Relaxed point defects in ZrGa2Zn (I4/mmm)

Each is one defect in a periodic cell, named by the atoms that it adds and removes. Nearby atoms may have rearranged, and its site needn't be the most stable one. Unless it was free, the lattice is the bulk crystal's, which may come from another functional.

One interstitial H atom (Ga16HZn8Zr8), relaxed in r2SCAN with the lattice free:
33
Lattice="7.9751 7.9751 0 -15.9479 -7.9775 0.0002 29.903 17.9477 8.5471" pbc="T T T"
Zr -3.982 0.003 1.934
Zr -0.005 3.98 1.934
Zr 3.994 3.979 1.922
Zr 7.971 7.977 1.924
Ga -5.968 -2.009 2.411
Ga -2.002 2 2.434
Ga 2.005 2.002 2.425
Ga 5.971 5.968 2.425
H 7.982 7.966 3.881
Zn 1.994 3.988 4.254
Zn 7.98 5.929 4.269
Zn 3.985 5.979 4.254
Zn 10.019 7.968 4.269
Zn 11.961 9.967 4.263
Zn 15.948 10.014 4.274
Zn 13.956 11.962 4.263
Zn 21.884 15.951 4.274
Ga 27.911 19.938 6.092
Ga 15.951 11.96 6.179
Ga 19.938 15.947 6.179
Ga 23.925 15.948 6.264
Zr 13.961 9.962 6.566
Zr 17.941 13.958 6.573
Zr 21.935 13.959 6.563
Zr 25.914 17.938 6.563
Ga 17.944 11.958 8.525
Ga 19.94 13.954 8.525
Ga 21.929 15.944 8.529
Ga 25.921 15.953 8.537
Ga 23.929 17.945 8.529
Ga 27.906 17.947 8.517
Ga 29.901 19.943 8.517
Ga 31.895 21.928 8.537
